Relaxed structures from a DFT study of gaseous Pd(allyl)F; name: (allyl)fluoropalladium

They can include metastable forms and fragments. An ion may have rearranged or come apart. Learned potentials proposed many of the starting structures.

The neutral form of Pd(allyl)F (3 C, 1 F, 5 H and 1 Pd atoms, singlet), relaxed in ωB97X-D3(BJ):
10
pbc="F F F"
Pd 0.67 -1.072 -0.289
C -0.098 0.011 1.356
C -0.831 0.283 0.196
C -0.067 0.732 -0.917
H -0.56 -0.547 2.164
H 0.751 0.631 1.63
H -1.839 -0.096 0.065
H -0.512 0.727 -1.906
H 0.742 1.441 -0.771
F 1.746 -2.11 -1.528

The cation of Pd(allyl)F (3 C, 1 F, 5 H and 1 Pd atoms, charge +1, doublet), relaxed in ωB97X-D3(BJ):
10
pbc="F F F"
Pd 0.832 0.298 1.006
C -0.064 -1.261 -0.189
C -0.08 -0.073 -0.935
C -0.727 1.005 -0.316
H 0.631 -2.058 -0.436
H -0.898 -1.515 0.464
H 0.598 0.078 -1.769
H -1.584 0.836 0.334
H -0.563 2.02 -0.664
F 1.854 0.669 2.504

The anion of Pd(allyl)F (3 C, 1 F, 5 H and 1 Pd atoms, charge -1, doublet), relaxed in ωB97X-D3(BJ):
10
pbc="F F F"
Pd 0.603 -0.985 -0.759
C 0.692 0.239 1.125
C -0.049 0.808 0.066
C -1.24 0.252 -0.453
H 1.622 0.705 1.432
H 0.206 -0.392 1.864
H 0.383 1.662 -0.455
H -1.724 0.731 -1.298
H -1.874 -0.374 0.168
F 1.381 -2.646 -1.689
